Relaxed structures from a DFT study of the gas-phase abstraction InCl3 + SiH3 → InCl2 + SiH3Cl

They can include metastable forms and fragments. Learned potentials proposed many of the starting structures.

The products' complex (3 Cl, 3 H, 1 In and 1 Si atoms, doublet), relaxed in ωB97X-D3(BJ):
8
pbc="F F F"
In -0.213 0.541 -2.377
Cl -2.098 -0.472 -1.375
Cl 0.453 1.691 0.121
Cl 1.694 -0.834 -2.426
Si 0.081 0.007 1.324
H -1.324 0.084 1.761
H 0.393 -1.181 0.514
H 1.013 0.166 2.46

The reactants' complex (3 Cl, 3 H, 1 In and 1 Si atoms, doublet), relaxed in ωB97X-D3(BJ):
8
pbc="F F F"
In 0.322 -0.289 -1.369
Cl -1.623 -1.479 -1.756
Cl 0.439 1.905 -2.086
Cl 2.283 -1.454 -1.012
Si -0.297 0.277 1.308
H -1.565 1.029 1.21
H -0.416 -1.061 1.925
H 0.858 1.072 1.779
